Relaxed structures: Pnnm Zr2Se(100) on Fm-3m Xe(111)

2 cells of Zr2Se(100) on 7 of Xe(111), with [001] along [1-21]; the film is strained by +3.6% and −4.2% in the plane and +0.2% along its normal. The learned potential PET-MAD placed the film on the substrate, for up to three pairs of terminations. DFT then relaxed up to 6 Å on each side of the interface, with the rest of the substrate held and the rest of the film rigid, and the same atoms of each slab alone.

The interface (24 Se, 42 Xe and 48 Zr atoms), relaxed in r2SCAN+rVV10:
114
Lattice="0 7.4966 0 -15.1486 -3.7483 0 0 0 48" pbc="T T F"
Xe -12.993 -2.508 7.191
Xe -10.829 1.24 7.191
Xe -6.501 1.241 7.191
Xe -2.173 1.241 7.191
Xe -8.665 4.989 7.191
Xe -4.337 4.989 7.191
Xe -0.009 4.989 7.191
Xe -10.832 -1.25 10.804
Xe -6.504 -1.25 10.804
Xe -12.997 2.498 10.804
Xe -8.668 2.498 10.804
Xe -4.34 2.498 10.804
Xe -0.012 2.498 10.804
Xe -2.176 6.246 10.804
Xe -12.984 0 14.414
Xe -8.656 0 14.414
Xe -4.328 0 14.414
Xe 0 0 14.414
Xe -10.82 3.748 14.414
Xe -6.492 3.748 14.414
Xe -2.164 3.748 14.414
Xe -12.984 -2.499 17.948
Xe -10.82 1.249 17.948
Xe -6.492 1.249 17.948
Xe -2.164 1.249 17.948
Xe -8.656 4.998 17.948
Xe -4.328 4.998 17.948
Xe 0 4.998 17.948
Xe -12.949 2.477 21.503
Xe -4.405 2.522 21.503
Xe -0.017 2.518 21.451
Xe -2.236 6.306 21.472
Xe -6.534 -1.246 21.647
Xe -8.687 2.485 21.667
Xe -10.857 -1.244 21.757
Xe -15.043 -3.707 24.846
Xe -2.254 3.8 24.834
Xe -4.23 0.053 25.199
Xe -8.684 0.029 25.362
Xe -10.871 3.818 25.437
Xe -6.54 3.754 25.36
Xe -13.132 0.082 25.931
Se -1.128 1.928 28.103
Se -1.127 5.68 28.103
Se -4.707 1.932 28.826
Se -4.708 5.673 28.826
Zr -14.481 0.055 29.001
Zr -14.494 3.804 29.013
Zr -2.738 0.055 29.416
Zr -2.731 3.803 29.415
Zr -11.05 0.054 29.881
Zr -11.055 3.802 29.864
Zr -8.69 -1.821 30.115
Zr -8.689 1.927 30.115
Zr -6.124 0.056 30.269
Zr -6.128 3.804 30.27
Se -13.066 -1.821 30.361
Se -13.067 1.931 30.361
Zr -0.711 1.93 30.933
Zr -0.711 5.679 30.933
Zr -4.011 1.929 31.64
Zr -4.01 5.677 31.64
Se -6.777 1.929 32.19
Se -6.777 5.678 32.19
Zr -11.102 -1.82 32.343
Zr -13.663 0.054 32.34
Zr -11.102 1.93 32.342
Zr -13.664 3.802 32.344
Zr -8.748 0.054 32.695
Zr -8.747 3.803 32.695
Zr -2.003 0.055 33.191
Zr -2.003 3.803 33.189
Se -0.076 1.93 33.626
Se -0.076 5.676 33.626
Zr -5.445 0.058 33.72
Zr -5.445 3.806 33.72
Se -11.18 0.052 34.35
Se -11.18 3.801 34.35
Se -3.609 1.93 34.48
Se -3.609 5.678 34.48
Zr -13.015 -1.819 35.11
Zr -13.015 1.929 35.11
Se -7.631 0.057 35.235
Se -7.631 3.805 35.235
Zr -9.582 -1.819 35.669
Zr -9.582 1.929 35.669
Zr -1.175 1.93 36.125
Zr -1.175 5.678 36.125
Zr -3.541 0.056 36.479
Zr -6.075 1.93 36.529
Zr -3.541 3.804 36.479
Zr -6.075 5.679 36.529
Se -14.364 0.054 36.645
Se -14.364 3.802 36.645
Zr -11.578 0.053 37.201
Zr -11.578 3.801 37.201
Zr -8.298 0.056 37.916
Zr -8.298 3.804 37.916
Zr -13.692 -1.82 38.508
Zr -13.692 1.928 38.508
Se -5.48 0.055 38.554
Se -5.48 3.804 38.554
Zr -1.1 0.054 38.701
Zr -1.1 3.802 38.701
Zr -3.454 1.929 38.889
Zr -3.454 5.677 38.889
Zr -10.323 -1.821 39.445
Zr -10.323 1.928 39.445
Zr -6.981 1.928 39.837
Zr -6.981 5.676 39.837
Se -12.314 0.055 39.974
Se -12.314 3.803 39.974
Se -8.731 0.055 40.762
Se -8.731 3.803 40.762

The strained slab of Pnnm Zr2Se(100) alone (24 Se and 48 Zr atoms), relaxed in r2SCAN+rVV10:
72
Lattice="0 7.4966 0 -15.1486 -3.7483 0 0 0 25.92" pbc="T T F"
Se -1.064 1.931 6.627
Se -1.064 5.679 6.627
Se -4.658 1.93 7.365
Se -4.658 5.678 7.365
Zr -14.436 0.057 7.563
Zr -14.436 3.805 7.563
Zr -2.686 0.056 7.946
Zr -2.686 3.804 7.946
Zr -11.019 0.053 8.419
Zr -11.019 3.802 8.419
Zr -8.64 -1.82 8.647
Zr -8.64 1.928 8.647
Zr -6.077 0.057 8.81
Zr -6.077 3.805 8.81
Se -13.027 -1.818 8.924
Se -13.027 1.93 8.924
Zr -0.67 1.931 9.472
Zr -0.67 5.68 9.472
Zr -3.966 1.93 10.178
Zr -3.966 5.678 10.178
Se -6.734 1.93 10.727
Se -6.734 5.679 10.727
Zr -11.054 -1.818 10.888
Zr -13.613 0.054 10.896
Zr -11.054 1.93 10.888
Zr -13.613 3.803 10.896
Zr -8.702 0.055 11.232
Zr -8.702 3.804 11.232
Zr -1.959 0.055 11.726
Zr -1.959 3.803 11.726
Se -0.034 1.929 12.165
Se -0.034 5.678 12.165
Zr -5.4 0.059 12.26
Zr -5.4 3.807 12.26
Se -11.135 0.053 12.89
Se -11.135 3.801 12.89
Se -3.565 1.93 13.02
Se -3.565 5.679 13.02
Zr -12.97 -1.819 13.65
Zr -12.97 1.93 13.65
Se -7.586 0.057 13.775
Se -7.586 3.806 13.775
Zr -9.537 -1.818 14.209
Zr -9.537 1.93 14.209
Zr -1.13 1.931 14.665
Zr -1.13 5.679 14.665
Zr -3.496 0.057 15.019
Zr -3.496 3.805 15.019
Zr -6.03 1.931 15.069
Zr -6.03 5.679 15.069
Se -14.319 0.055 15.185
Se -14.319 3.803 15.185
Zr -11.533 0.054 15.741
Zr -11.533 3.802 15.741
Zr -8.253 0.056 16.456
Zr -8.253 3.805 16.456
Zr -13.647 -1.82 17.048
Zr -13.647 1.929 17.048
Se -5.436 0.056 17.094
Se -5.436 3.804 17.094
Zr -1.055 0.055 17.241
Zr -1.055 3.803 17.241
Zr -3.409 1.93 17.429
Zr -3.409 5.678 17.429
Zr -10.278 -1.82 17.985
Zr -10.278 1.928 17.985
Zr -6.936 1.928 18.377
Zr -6.936 5.677 18.377
Se -12.269 0.055 18.515
Se -12.269 3.804 18.515
Se -8.686 0.055 19.302
Se -8.686 3.803 19.302
